Relaxed crystal structures

Ta3Sn (Pm-3n), relaxed in r2SCAN:
{"group": "Pm-3n", "cell": {"a": 5.293}, "sites": [["Ta", "6c", 0.25, 0, 0.5], ["Sn", "2a", 0, 0, 0]]}

V3Sn (Pm-3n), relaxed in r2SCAN:
{"group": "Pm-3n", "cell": {"a": 5.027}, "sites": [["V", "6c", 0.25, 0, 0.5], ["Sn", "2a", 0, 0, 0]]}

Ni3Sn (Pm-3m), relaxed in r2SCAN:
{"group": "Pm-3m", "cell": {"a": 3.688}, "sites": [["Ni", "3c", 0, 0.5, 0.5], ["Sn", "1a", 0, 0, 0]]}

Ni3Sn (Pm-3m), relaxed in PBE:
{"group": "Pm-3m", "cell": {"a": 3.734}, "sites": [["Ni", "3c", 0, 0.5, 0.5], ["Sn", "1a", 0, 0, 0]]}

V3Sn (Cmcm), relaxed in r2SCAN:
{"group": "Cmcm", "cell": {"a": 5.554, "b": 9.978, "c": 4.522}, "sites": [["V", "4c", 0, 0.1637, 0.25], ["V", "8g", 0.2173, 0.9284, 0.25], ["Sn", "4c", 0, 0.6665, 0.25]]}
